Relaxed structures from a DFT study of an adlayer of HCOO on W(110)

They can include metastable forms and reference structures, such as a clean host or a free molecule. Learned potentials proposed many of the starting structures, and made any amorphous part.

A slab (CHO2W64), relaxed in rev-vdW-DF2 with the first 32 atoms held:
68
Lattice="10.9878 0 0 -3.6626 10.3594 0 0 0 25" pbc="T T F"
W 0 0 6
W 2.747 0 6
W 5.494 0 6
W 8.241 0 6
W -0.916 2.59 6
W 1.831 2.59 6
W 4.578 2.59 6
W 7.325 2.59 6
W -1.831 5.18 6
W 0.916 5.18 6
W 3.663 5.18 6
W 6.41 5.18 6
W -2.747 7.769 6
W 0 7.769 6
W 2.747 7.769 6
W 5.494 7.769 6
W 0.916 1.295 8.243
W 3.663 1.295 8.243
W 6.41 1.295 8.243
W 9.156 1.295 8.243
W 0 3.885 8.243
W 2.747 3.885 8.243
W 5.494 3.885 8.243
W 8.241 3.885 8.243
W -0.916 6.475 8.243
W 1.831 6.475 8.243
W 4.578 6.475 8.243
W 7.325 6.475 8.243
W -1.831 9.064 8.243
W 0.916 9.064 8.243
W 3.663 9.064 8.243
W 6.41 9.064 8.243
W 5.493 0.004 10.481
W 8.242 0.002 10.49
W 1.832 2.581 10.479
W 4.562 2.601 10.492
W 7.321 2.591 10.487
W 10.068 2.589 10.486
W -1.83 5.18 10.483
W 0.933 5.171 10.508
W 3.645 5.188 10.508
W 6.409 5.179 10.483
W -2.743 7.768 10.487
W 0.017 7.758 10.492
W 2.746 7.778 10.479
W 5.498 7.77 10.486
W -0.915 10.356 10.481
W 7.324 10.357 10.49
W 0.906 1.272 12.642
W 3.651 1.292 12.639
W -0.033 3.853 12.624
W 5.505 3.902 12.645
W -0.927 6.457 12.645
W 4.611 6.506 12.624
W 0.926 9.068 12.639
W 3.672 9.087 12.642
W 6.404 1.303 12.654
W 9.15 1.291 12.662
W 8.233 3.884 12.656
W 7.333 6.475 12.656
W -1.825 9.056 12.654
W 6.416 9.068 12.662
W 2.754 3.857 12.774
W 1.824 6.502 12.775
O 2.569 4.093 14.85
O 2.009 6.265 14.849
C 2.29 5.179 15.445
H 2.291 5.18 16.546

A slab (CHO2W64), relaxed in rev-vdW-DF2 with the first 32 atoms held:
68
Lattice="10.9878 0 0 -3.6626 10.3594 0 0 0 25" pbc="T T F"
W 0 0 6
W 2.747 0 6
W 5.494 0 6
W 8.241 0 6
W -0.916 2.59 6
W 1.831 2.59 6
W 4.578 2.59 6
W 7.325 2.59 6
W -1.831 5.18 6
W 0.916 5.18 6
W 3.663 5.18 6
W 6.41 5.18 6
W -2.747 7.769 6
W 0 7.769 6
W 2.747 7.769 6
W 5.494 7.769 6
W 0.916 1.295 8.243
W 3.663 1.295 8.243
W 6.41 1.295 8.243
W 9.156 1.295 8.243
W 0 3.885 8.243
W 2.747 3.885 8.243
W 5.494 3.885 8.243
W 8.241 3.885 8.243
W -0.916 6.475 8.243
W 1.831 6.475 8.243
W 4.578 6.475 8.243
W 7.325 6.475 8.243
W -1.831 9.064 8.243
W 0.916 9.064 8.243
W 3.663 9.064 8.243
W 6.41 9.064 8.243
W 6.426 5.205 10.445
W 5.487 0.008 10.501
W 8.226 0.013 10.489
W 10.976 0.002 10.49
W -0.914 2.588 10.489
W 1.84 2.584 10.506
W 4.579 2.588 10.528
W 7.316 2.603 10.509
W -1.821 5.175 10.492
W 0.93 5.164 10.489
W 3.674 5.169 10.506
W -2.747 7.771 10.49
W -0.002 7.76 10.484
W 2.745 7.769 10.473
W 5.489 7.781 10.485
W -0.938 10.343 10.466
W 4.588 6.545 12.625
W 7.334 6.482 12.634
W 0.9 8.994 12.625
W -1.85 9.053 12.649
W 3.586 1.197 12.677
W 6.383 1.244 12.735
W 0.902 1.274 12.659
W 9.126 1.309 12.657
W 0.028 3.867 12.663
W 2.744 3.89 12.736
W 8.278 3.901 12.655
W 5.569 3.972 12.692
W 1.861 6.446 12.651
W -0.914 6.463 12.657
W 3.625 9.08 12.651
W 6.403 9.075 12.656
O 4.94 1.488 14.328
O 4.178 3.72 14.333
C 5.216 2.833 14.558
H 5.721 3.003 15.515

A slab (CHO2W64), relaxed in rev-vdW-DF2 with the first 32 atoms held:
68
Lattice="10.9878 0 0 -3.6626 10.3594 0 0 0 25" pbc="T T F"
W 0 0 6
W 2.747 0 6
W 5.494 0 6
W 8.241 0 6
W -0.916 2.59 6
W 1.831 2.59 6
W 4.578 2.59 6
W 7.325 2.59 6
W -1.831 5.18 6
W 0.916 5.18 6
W 3.663 5.18 6
W 6.41 5.18 6
W -2.747 7.769 6
W 0 7.769 6
W 2.747 7.769 6
W 5.494 7.769 6
W 0.916 1.295 8.243
W 3.663 1.295 8.243
W 6.41 1.295 8.243
W 9.156 1.295 8.243
W 0 3.885 8.243
W 2.747 3.885 8.243
W 5.494 3.885 8.243
W 8.241 3.885 8.243
W -0.916 6.475 8.243
W 1.831 6.475 8.243
W 4.578 6.475 8.243
W 7.325 6.475 8.243
W -1.831 9.064 8.243
W 0.916 9.064 8.243
W 3.663 9.064 8.243
W 6.41 9.064 8.243
W 2.767 7.798 10.444
W 2.747 0 10.48
W 5.495 0.005 10.484
W 8.245 0.006 10.491
W 1.815 2.602 10.511
W 4.572 2.596 10.478
W 7.32 2.591 10.488
W 10.065 2.58 10.48
W -1.814 5.168 10.511
W 0.915 5.179 10.546
W 3.656 5.19 10.495
W 6.409 5.18 10.48
W -2.739 7.765 10.478
W 0.012 7.767 10.494
W 5.498 7.772 10.484
W -3.66 10.354 10.488
W 0.894 1.244 12.637
W 3.638 1.298 12.645
W 9.15 1.286 12.645
W 8.2 3.848 12.637
W 4.584 6.483 12.647
W 7.336 6.452 12.645
W 0.922 9.073 12.647
W 3.663 9.065 12.639
W 6.399 1.291 12.654
W 2.792 3.841 12.713
W 5.469 3.892 12.651
W -0.972 6.502 12.712
W 1.891 6.559 12.707
W -1.816 9.043 12.651
W 6.409 9.053 12.654
W -0.055 3.808 12.788
O 1.499 4.081 14.3
O -0.313 5.366 14.301
C 1.123 5.471 14.49
H 1.346 5.785 15.523

A slab (CHO2W64), relaxed in rev-vdW-DF2 with the first 32 atoms held:
68
Lattice="10.9878 0 0 -3.6626 10.3594 0 0 0 25" pbc="T T F"
W 0 0 6
W 2.747 0 6
W 5.494 0 6
W 8.241 0 6
W -0.916 2.59 6
W 1.831 2.59 6
W 4.578 2.59 6
W 7.325 2.59 6
W -1.831 5.18 6
W 0.916 5.18 6
W 3.663 5.18 6
W 6.41 5.18 6
W -2.747 7.769 6
W 0 7.769 6
W 2.747 7.769 6
W 5.494 7.769 6
W 0.916 1.295 8.243
W 3.663 1.295 8.243
W 6.41 1.295 8.243
W 9.156 1.295 8.243
W 0 3.885 8.243
W 2.747 3.885 8.243
W 5.494 3.885 8.243
W 8.241 3.885 8.243
W -0.916 6.475 8.243
W 1.831 6.475 8.243
W 4.578 6.475 8.243
W 7.325 6.475 8.243
W -1.831 9.064 8.243
W 0.916 9.064 8.243
W 3.663 9.064 8.243
W 6.41 9.064 8.243
W 2.766 7.793 10.445
W 2.744 0 10.489
W 5.486 0.008 10.492
W 8.242 0 10.489
W 1.823 2.596 10.506
W 4.559 2.598 10.489
W 7.317 2.585 10.484
W 10.065 2.563 10.466
W -1.821 5.176 10.501
W 0.914 5.179 10.528
W 3.648 5.187 10.506
W 6.41 5.178 10.473
W -2.73 7.76 10.489
W 0.016 7.766 10.509
W 5.506 7.769 10.485
W -3.657 10.349 10.49
W 9.152 1.274 12.649
W 8.179 3.847 12.625
W 4.641 6.507 12.625
W 3.667 9.075 12.634
W 0.901 1.276 12.659
W 3.637 1.315 12.663
W 6.398 1.293 12.657
W -0.067 3.78 12.677
W 2.753 3.884 12.736
W 5.457 3.903 12.651
W -0.955 6.433 12.735
W 7.353 6.444 12.651
W 1.889 6.574 12.693
W -1.808 9.04 12.657
W 0.918 9.104 12.655
W 6.421 9.062 12.656
O -0.244 5.154 14.327
O 2.116 5.178 14.333
C 0.933 5.862 14.557
H 0.926 6.394 15.515

A slab (CHO2W64), relaxed in rev-vdW-DF2 with the first 32 atoms held:
68
Lattice="10.9878 0 0 -3.6626 10.3594 0 0 0 25" pbc="T T F"
W 0 0 6
W 2.747 0 6
W 5.494 0 6
W 8.241 0 6
W -0.916 2.59 6
W 1.831 2.59 6
W 4.578 2.59 6
W 7.325 2.59 6
W -1.831 5.18 6
W 0.916 5.18 6
W 3.663 5.18 6
W 6.41 5.18 6
W -2.747 7.769 6
W 0 7.769 6
W 2.747 7.769 6
W 5.494 7.769 6
W 0.916 1.295 8.243
W 3.663 1.295 8.243
W 6.41 1.295 8.243
W 9.156 1.295 8.243
W 0 3.885 8.243
W 2.747 3.885 8.243
W 5.494 3.885 8.243
W 8.241 3.885 8.243
W -0.916 6.475 8.243
W 1.831 6.475 8.243
W 4.578 6.475 8.243
W 7.325 6.475 8.243
W -1.831 9.064 8.243
W 0.916 9.064 8.243
W 3.663 9.064 8.243
W 6.41 9.064 8.243
W 0 0 10.491
W 5.494 0 10.482
W 8.24 0.002 10.489
W 1.826 2.582 10.476
W 4.561 2.596 10.494
W 7.325 2.59 10.481
W 10.069 2.59 10.489
W -1.831 5.18 10.482
W 0.927 5.165 10.494
W 3.663 5.18 10.503
W 6.398 5.194 10.494
W -2.744 7.769 10.489
W 0 7.769 10.481
W 2.764 7.764 10.494
W 5.499 7.777 10.476
W -0.915 10.357 10.489
W 0.916 1.296 12.649
W 3.661 1.292 12.646
W -0.002 3.882 12.646
W 5.529 3.86 12.613
W 1.796 6.5 12.614
W 7.328 6.477 12.646
W 3.664 9.067 12.646
W 6.409 9.064 12.649
W 6.411 1.29 12.655
W 9.155 1.296 12.653
W 8.246 3.885 12.655
W -0.921 6.475 12.655
W -1.83 9.063 12.653
W 0.914 9.07 12.655
W 2.762 3.907 12.789
W 4.563 6.453 12.789
O 3.013 4.25 14.86
O 4.323 6.103 14.86
C 3.671 5.175 15.437
H 3.677 5.17 16.538

A slab (C3H3O6W64), relaxed in rev-vdW-DF2 with the first 32 atoms held:
76
Lattice="10.9878 0 0 -3.6626 10.3594 0 0 0 25" pbc="T T F"
W 0 0 6
W 2.747 0 6
W 5.494 0 6
W 8.241 0 6
W -0.916 2.59 6
W 1.831 2.59 6
W 4.578 2.59 6
W 7.325 2.59 6
W -1.831 5.18 6
W 0.916 5.18 6
W 3.663 5.18 6
W 6.41 5.18 6
W -2.747 7.769 6
W 0 7.769 6
W 2.747 7.769 6
W 5.494 7.769 6
W 0.916 1.295 8.243
W 3.663 1.295 8.243
W 6.41 1.295 8.243
W 9.156 1.295 8.243
W 0 3.885 8.243
W 2.747 3.885 8.243
W 5.494 3.885 8.243
W 8.241 3.885 8.243
W -0.916 6.475 8.243
W 1.831 6.475 8.243
W 4.578 6.475 8.243
W 7.325 6.475 8.243
W -1.831 9.064 8.243
W 0.916 9.064 8.243
W 3.663 9.064 8.243
W 6.41 9.064 8.243
W 8.235 0.019 10.484
W 1.835 2.574 10.468
W 4.579 2.594 10.503
W 7.307 2.609 10.494
W 10.069 2.589 10.478
W -1.828 5.18 10.478
W 0.934 5.16 10.494
W 3.662 5.175 10.503
W 6.406 5.196 10.468
W -2.746 7.771 10.48
W 0.006 7.75 10.484
W 2.731 7.786 10.5
W 5.478 7.788 10.483
W -0.9 10.341 10.483
W 1.847 10.342 10.5
W 7.324 10.358 10.48
W 0.901 1.268 12.634
W 3.624 1.276 12.602
W 9.169 1.318 12.637
W -0.025 3.853 12.62
W 8.265 3.917 12.62
W -0.929 6.452 12.637
W 4.617 6.494 12.602
W 7.339 6.502 12.634
W -1.833 9.041 12.643
W 6.411 9.088 12.643
W 6.423 1.32 12.722
W 2.743 3.838 12.749
W 5.498 3.931 12.748
W 1.818 6.45 12.722
W 0.892 9.055 12.753
W 3.687 9.074 12.753
O 6.163 1.514 14.813
O 5.643 3.698 14.836
O 2.598 4.072 14.836
O 2.078 6.256 14.813
O 1.166 9.053 14.821
O 3.412 9.076 14.821
C 5.877 2.594 15.416
C 2.363 5.175 15.416
C 2.289 9.065 15.414
H 5.834 2.573 16.517
H 2.406 5.197 16.517
H 2.289 9.066 16.515

A slab (C3H3O6W64), relaxed in rev-vdW-DF2 with the first 32 atoms held:
76
Lattice="10.9878 0 0 -3.6626 10.3594 0 0 0 25" pbc="T T F"
W 0 0 6
W 2.747 0 6
W 5.494 0 6
W 8.241 0 6
W -0.916 2.59 6
W 1.831 2.59 6
W 4.578 2.59 6
W 7.325 2.59 6
W -1.831 5.18 6
W 0.916 5.18 6
W 3.663 5.18 6
W 6.41 5.18 6
W -2.747 7.769 6
W 0 7.769 6
W 2.747 7.769 6
W 5.494 7.769 6
W 0.916 1.295 8.243
W 3.663 1.295 8.243
W 6.41 1.295 8.243
W 9.156 1.295 8.243
W 0 3.885 8.243
W 2.747 3.885 8.243
W 5.494 3.885 8.243
W 8.241 3.885 8.243
W -0.916 6.475 8.243
W 1.831 6.475 8.243
W 4.578 6.475 8.243
W 7.325 6.475 8.243
W -1.831 9.064 8.243
W 0.916 9.064 8.243
W 3.663 9.064 8.243
W 6.41 9.064 8.243
W 1.818 2.613 10.425
W 5.516 7.754 10.423
W 1.829 10.355 10.449
W 0.001 0.005 10.515
W 2.729 0.01 10.495
W 4.571 2.601 10.491
W 7.314 2.569 10.453
W 10.064 2.596 10.529
W -1.832 5.179 10.536
W 0.91 5.192 10.525
W 3.669 5.18 10.531
W 6.418 5.168 10.537
W -2.734 7.764 10.518
W 0.016 7.779 10.473
W 2.766 7.751 10.499
W 4.587 10.353 10.486
W 3.708 1.268 12.588
W 6.389 1.267 12.616
W 6.398 8.948 12.639
W 0.93 9.068 12.632
W 3.616 9.091 12.587
W 9.084 1.173 12.702
W 0.936 1.415 12.691
W 2.659 3.824 12.655
W 5.446 3.79 12.723
W 8.161 3.775 12.709
W 0.009 3.899 12.728
W 1.838 6.507 12.731
W 4.681 6.54 12.7
W 7.383 6.535 12.734
W -0.841 6.577 12.702
W -1.8 9.125 12.703
O 1.18 0.048 14.324
O -1.393 4.029 14.326
O 4.008 4.063 14.319
O -2.203 6.243 14.338
O 3.307 6.311 14.327
O 6.154 10.295 14.308
C -0.026 0.686 14.55
C 8.526 4.891 14.571
C 4.319 5.397 14.565
H -0.057 1.216 15.509
H 4.808 5.548 15.535
H 8.07 4.717 15.554

A slab (C3H3O6W64), relaxed in rev-vdW-DF2 with the first 32 atoms held:
76
Lattice="10.9878 0 0 -3.6626 10.3594 0 0 0 25" pbc="T T F"
W 0 0 6
W 2.747 0 6
W 5.494 0 6
W 8.241 0 6
W -0.916 2.59 6
W 1.831 2.59 6
W 4.578 2.59 6
W 7.325 2.59 6
W -1.831 5.18 6
W 0.916 5.18 6
W 3.663 5.18 6
W 6.41 5.18 6
W -2.747 7.769 6
W 0 7.769 6
W 2.747 7.769 6
W 5.494 7.769 6
W 0.916 1.295 8.243
W 3.663 1.295 8.243
W 6.41 1.295 8.243
W 9.156 1.295 8.243
W 0 3.885 8.243
W 2.747 3.885 8.243
W 5.494 3.885 8.243
W 8.241 3.885 8.243
W -0.916 6.475 8.243
W 1.831 6.475 8.243
W 4.578 6.475 8.243
W 7.325 6.475 8.243
W -1.831 9.064 8.243
W 0.916 9.064 8.243
W 3.663 9.064 8.243
W 6.41 9.064 8.243
W 2.735 0.005 10.423
W 6.439 5.165 10.428
W 5.482 0.002 10.492
W 1.82 2.61 10.523
W 4.579 2.59 10.51
W 7.328 2.583 10.518
W 10.069 2.59 10.513
W -1.803 5.185 10.519
W 0.938 5.197 10.454
W 3.69 5.178 10.49
W -0.017 7.779 10.503
W 2.746 7.77 10.465
W 5.503 7.764 10.502
W 8.238 7.77 10.524
W 4.567 10.333 10.473
W 7.318 10.356 10.524
W 3.571 1.213 12.639
W 7.293 6.357 12.645
W 1.826 6.484 12.627
W 4.523 6.475 12.617
W 3.657 9.034 12.642
W 0.956 9.071 12.625
W 6.335 1.247 12.707
W 9.072 1.175 12.679
W 0.856 1.292 12.689
W 2.794 3.898 12.713
W 5.556 3.93 12.684
W 8.264 3.863 12.692
W 0.055 3.986 12.711
W -0.882 6.519 12.726
W 6.342 8.991 12.737
W -1.815 9.154 12.693
O 3.347 2.548 14.331
O 5.713 2.548 14.326
O 0.26 2.562 14.32
O 8.886 2.567 14.316
O 7.078 7.698 14.322
O -1.552 7.795 14.349
C 4.53 3.249 14.538
C -0.918 3.266 14.556
C -2.757 8.438 14.563
H -0.917 3.772 15.529
H 4.536 3.796 15.489
H -2.789 8.976 15.518

A slab (C3H3O6W64), relaxed in rev-vdW-DF2 with the first 32 atoms held:
76
Lattice="10.9878 0 0 -3.6626 10.3594 0 0 0 25" pbc="T T F"
W 0 0 6
W 2.747 0 6
W 5.494 0 6
W 8.241 0 6
W -0.916 2.59 6
W 1.831 2.59 6
W 4.578 2.59 6
W 7.325 2.59 6
W -1.831 5.18 6
W 0.916 5.18 6
W 3.663 5.18 6
W 6.41 5.18 6
W -2.747 7.769 6
W 0 7.769 6
W 2.747 7.769 6
W 5.494 7.769 6
W 0.916 1.295 8.243
W 3.663 1.295 8.243
W 6.41 1.295 8.243
W 9.156 1.295 8.243
W 0 3.885 8.243
W 2.747 3.885 8.243
W 5.494 3.885 8.243
W 8.241 3.885 8.243
W -0.916 6.475 8.243
W 1.831 6.475 8.243
W 4.578 6.475 8.243
W 7.325 6.475 8.243
W -1.831 9.064 8.243
W 0.916 9.064 8.243
W 3.663 9.064 8.243
W 6.41 9.064 8.243
W 7.352 2.571 10.423
W -0.015 7.768 10.424
W 0.001 0 10.52
W 2.745 0.004 10.526
W -0.893 2.59 10.531
W 1.854 2.614 10.452
W 4.591 2.59 10.492
W -1.829 5.174 10.537
W 0.904 5.188 10.498
W 3.668 5.183 10.466
W 6.43 5.16 10.505
W 5.485 7.745 10.47
W 2.735 7.776 10.499
W 8.227 7.767 10.518
W 4.584 10.344 10.509
W 1.829 10.357 10.513
W 6.514 1.338 12.636
W 2.778 3.902 12.627
W 5.491 3.938 12.624
W 1.821 6.419 12.622
W 4.574 6.467 12.64
W 9.113 1.184 12.707
W 0.997 1.416 12.703
W 3.763 1.413 12.707
W 8.211 3.768 12.693
W 0.05 3.908 12.738
W 7.335 6.512 12.737
W -0.891 6.574 12.676
W 6.351 8.949 12.685
W 0.827 8.992 12.686
W 3.603 9.004 12.705
W -1.834 9.087 12.696
O 5.168 1.127 14.313
O -1.339 4.005 14.335
O 8.785 6.199 14.324
O 2.178 9.23 14.338
O -2.426 10.338 14.316
O 6.206 10.348 14.315
C 1.175 10.157 14.547
C 0.063 0.69 14.553
C 8.56 4.842 14.565
H 0.065 1.19 15.53
H 8.088 4.66 15.538
H 0.647 10.009 15.497

A slab (C4H4O8W64), relaxed in rev-vdW-DF2 with the first 32 atoms held:
80
Lattice="10.9878 0 0 -3.6626 10.3594 0 0 0 25" pbc="T T F"
W 0 0 6
W 2.747 0 6
W 5.494 0 6
W 8.241 0 6
W -0.916 2.59 6
W 1.831 2.59 6
W 4.578 2.59 6
W 7.325 2.59 6
W -1.831 5.18 6
W 0.916 5.18 6
W 3.663 5.18 6
W 6.41 5.18 6
W -2.747 7.769 6
W 0 7.769 6
W 2.747 7.769 6
W 5.494 7.769 6
W 0.916 1.295 8.243
W 3.663 1.295 8.243
W 6.41 1.295 8.243
W 9.156 1.295 8.243
W 0 3.885 8.243
W 2.747 3.885 8.243
W 5.494 3.885 8.243
W 8.241 3.885 8.243
W -0.916 6.475 8.243
W 1.831 6.475 8.243
W 4.578 6.475 8.243
W 7.325 6.475 8.243
W -1.831 9.064 8.243
W 0.916 9.064 8.243
W 3.663 9.064 8.243
W 6.41 9.064 8.243
W 0.926 5.173 10.434
W 6.42 5.173 10.434
W -0.905 10.353 10.434
W 4.588 10.353 10.434
W 0.012 0.005 10.505
W 5.505 0.005 10.505
W 1.825 2.599 10.517
W 4.573 2.593 10.501
W 7.319 2.6 10.517
W 10.067 2.593 10.501
W -1.82 5.184 10.505
W 3.674 5.184 10.505
W -0.006 7.779 10.517
W 2.742 7.772 10.501
W 5.488 7.779 10.517
W 8.236 7.772 10.501
W 3.602 1.188 12.64
W 9.096 1.188 12.64
W 1.771 6.367 12.64
W 7.265 6.368 12.64
W 0.852 1.3 12.681
W 6.345 1.3 12.681
W 2.773 3.861 12.707
W 8.267 3.861 12.707
W 0.022 3.952 12.689
W 5.516 3.952 12.689
W -0.98 6.479 12.681
W 4.514 6.479 12.681
W 0.942 9.04 12.707
W 6.435 9.04 12.707
W -1.809 9.132 12.689
W 3.684 9.132 12.689
O 3.337 2.52 14.334
O 8.831 2.519 14.334
O 0.208 2.587 14.33
O 5.702 2.587 14.329
O 1.506 7.699 14.334
O 7 7.699 14.334
O -1.623 7.766 14.33
O 3.871 7.767 14.33
C 4.499 3.25 14.544
C -0.995 3.25 14.544
C -2.826 8.43 14.544
C 2.667 8.43 14.544
H -1.004 3.801 15.493
H 4.489 3.801 15.493
H -2.835 8.981 15.493
H 2.658 8.981 15.493

A slab (C4H4O8W64), relaxed in rev-vdW-DF2 with the first 32 atoms held:
80
Lattice="10.9878 0 0 -3.6626 10.3594 0 0 0 25" pbc="T T F"
W 0 0 6
W 2.747 0 6
W 5.494 0 6
W 8.241 0 6
W -0.916 2.59 6
W 1.831 2.59 6
W 4.578 2.59 6
W 7.325 2.59 6
W -1.831 5.18 6
W 0.916 5.18 6
W 3.663 5.18 6
W 6.41 5.18 6
W -2.747 7.769 6
W 0 7.769 6
W 2.747 7.769 6
W 5.494 7.769 6
W 0.916 1.295 8.243
W 3.663 1.295 8.243
W 6.41 1.295 8.243
W 9.156 1.295 8.243
W 0 3.885 8.243
W 2.747 3.885 8.243
W 5.494 3.885 8.243
W 8.241 3.885 8.243
W -0.916 6.475 8.243
W 1.831 6.475 8.243
W 4.578 6.475 8.243
W 7.325 6.475 8.243
W -1.831 9.064 8.243
W 0.916 9.064 8.243
W 3.663 9.064 8.243
W 6.41 9.064 8.243
W 8.229 0.004 10.494
W 10.974 0.009 10.475
W 1.817 2.599 10.475
W 4.593 2.581 10.475
W 7.338 2.586 10.494
W 10.06 2.594 10.494
W -1.818 5.176 10.494
W 0.903 5.184 10.494
W 3.649 5.189 10.475
W 6.424 5.171 10.475
W -2.732 7.761 10.475
W 0.013 7.766 10.494
W 2.735 7.774 10.494
W 5.48 7.779 10.475
W -0.901 10.351 10.475
W 1.844 10.356 10.494
W 0.941 1.299 12.624
W 3.639 1.292 12.624
W 2.772 3.889 12.624
W 5.471 3.882 12.624
W 4.604 6.479 12.624
W 7.302 6.472 12.625
W -1.855 9.062 12.624
W 6.435 9.068 12.624
W 6.358 1.29 12.726
W 9.21 1.302 12.725
W 0.054 3.892 12.725
W 8.189 3.88 12.726
W -0.967 6.469 12.725
W 1.885 6.482 12.725
W 0.864 9.059 12.725
W 3.716 9.072 12.725
O 6.428 1.035 14.811
O 9.153 1.562 14.811
O 8.259 3.625 14.811
O -0.004 4.152 14.811
O -0.898 6.215 14.811
O 1.827 6.742 14.811
O 0.934 8.805 14.811
O 3.659 9.331 14.811
C 6.878 0.005 15.401
C 8.71 2.596 15.401
C -0.447 5.185 15.401
C 1.384 7.775 15.401
H 6.886 0.008 16.503
H 8.717 2.598 16.503
H -0.44 5.187 16.503
H 1.391 7.777 16.503

A slab (C4H4O8W64), relaxed in rev-vdW-DF2 with the first 32 atoms held:
80
Lattice="10.9878 0 0 -3.6626 10.3594 0 0 0 25" pbc="T T F"
W 0 0 6
W 2.747 0 6
W 5.494 0 6
W 8.241 0 6
W -0.916 2.59 6
W 1.831 2.59 6
W 4.578 2.59 6
W 7.325 2.59 6
W -1.831 5.18 6
W 0.916 5.18 6
W 3.663 5.18 6
W 6.41 5.18 6
W -2.747 7.769 6
W 0 7.769 6
W 2.747 7.769 6
W 5.494 7.769 6
W 0.916 1.295 8.243
W 3.663 1.295 8.243
W 6.41 1.295 8.243
W 9.156 1.295 8.243
W 0 3.885 8.243
W 2.747 3.885 8.243
W 5.494 3.885 8.243
W 8.241 3.885 8.243
W -0.916 6.475 8.243
W 1.831 6.475 8.243
W 4.578 6.475 8.243
W 7.325 6.475 8.243
W -1.831 9.064 8.243
W 0.916 9.064 8.243
W 3.663 9.064 8.243
W 6.41 9.064 8.243
W 2.739 0.003 10.422
W 0.931 5.198 10.449
W 6.424 5.18 10.438
W 5.482 0.002 10.486
W 1.82 2.599 10.508
W 4.581 2.59 10.505
W 7.327 2.584 10.515
W 10.067 2.586 10.507
W -1.811 5.186 10.506
W 3.672 5.183 10.512
W -2.742 7.772 10.517
W 0.003 7.766 10.508
W 2.764 7.754 10.482
W 5.515 7.765 10.49
W 4.568 10.336 10.47
W 7.323 10.357 10.521
W 3.571 1.216 12.65
W 7.306 6.38 12.642
W 0.97 9.084 12.615
W 3.671 9.067 12.609
W 9.079 1.188 12.682
W 0.851 1.289 12.698
W 6.339 1.25 12.708
W 2.746 3.84 12.658
W 0.029 3.949 12.668
W 5.56 3.924 12.668
W 8.261 3.87 12.698
W -0.89 6.503 12.706
W 1.816 6.482 12.744
W 4.559 6.475 12.721
W 6.36 9.008 12.715
W -1.792 9.157 12.696
O 5.767 2.546 14.326
O 0.245 2.583 14.333
O 3.407 2.584 14.314
O 8.87 2.568 14.332
O 7.118 7.728 14.309
O -1.51 7.777 14.343
C 4.598 3.27 14.535
C -0.938 3.277 14.551
C -2.703 8.443 14.567
O 2.074 6.392 14.847
O 4.312 6.583 14.813
C 3.2 6.492 15.422
H -0.939 3.818 15.505
H 4.609 3.811 15.491
H -2.728 8.964 15.531
H 3.216 6.507 16.524

A slab (C4H4O8W64), relaxed in rev-vdW-DF2 with the first 32 atoms held:
80
Lattice="10.9878 0 0 -3.6626 10.3594 0 0 0 25" pbc="T T F"
W 0 0 6
W 2.747 0 6
W 5.494 0 6
W 8.241 0 6
W -0.916 2.59 6
W 1.831 2.59 6
W 4.578 2.59 6
W 7.325 2.59 6
W -1.831 5.18 6
W 0.916 5.18 6
W 3.663 5.18 6
W 6.41 5.18 6
W -2.747 7.769 6
W 0 7.769 6
W 2.747 7.769 6
W 5.494 7.769 6
W 0.916 1.295 8.243
W 3.663 1.295 8.243
W 6.41 1.295 8.243
W 9.156 1.295 8.243
W 0 3.885 8.243
W 2.747 3.885 8.243
W 5.494 3.885 8.243
W 8.241 3.885 8.243
W -0.916 6.475 8.243
W 1.831 6.475 8.243
W 4.578 6.475 8.243
W 7.325 6.475 8.243
W -1.831 9.064 8.243
W 0.916 9.064 8.243
W 3.663 9.064 8.243
W 6.41 9.064 8.243
W 2.73 0.017 10.482
W 10.969 0.02 10.495
W 1.82 2.609 10.477
W 4.566 2.584 10.469
W 7.324 2.581 10.498
W 10.069 2.586 10.506
W -1.822 5.187 10.501
W 0.9 5.201 10.488
W 3.678 5.169 10.482
W 6.426 5.153 10.49
W -2.744 7.772 10.495
W 0.001 7.789 10.467
W 2.753 7.765 10.475
W 5.512 7.75 10.486
W 4.584 10.339 10.475
W 1.833 10.355 10.475
W 6.392 1.236 12.607
W 3.648 1.301 12.626
W 2.767 3.897 12.621
W 1.862 6.505 12.617
W 4.559 6.459 12.615
W 3.653 9.034 12.633
W -1.793 9.084 12.603
W 0.925 9.08 12.635
W 0.932 1.304 12.744
W 9.126 1.273 12.743
W 0.029 3.917 12.715
W 5.466 3.864 12.75
W 8.23 3.867 12.704
W -0.903 6.523 12.746
W 7.325 6.475 12.706
W 6.398 9.05 12.716
O 0.657 1.315 14.814
O 9.398 1.271 14.811
O 5.773 3.784 14.832
O 8.014 3.926 14.789
O -0.123 4.114 14.8
O -0.779 6.262 14.829
O 7.142 6.665 14.807
O 6.656 8.856 14.813
C 10.521 1.299 15.404
C 6.903 3.874 15.402
C -0.487 5.168 15.405
C 6.918 7.763 15.402
H 10.519 1.306 16.505
H 6.922 3.895 16.503
H -0.532 5.141 16.505
H 6.951 7.767 16.504
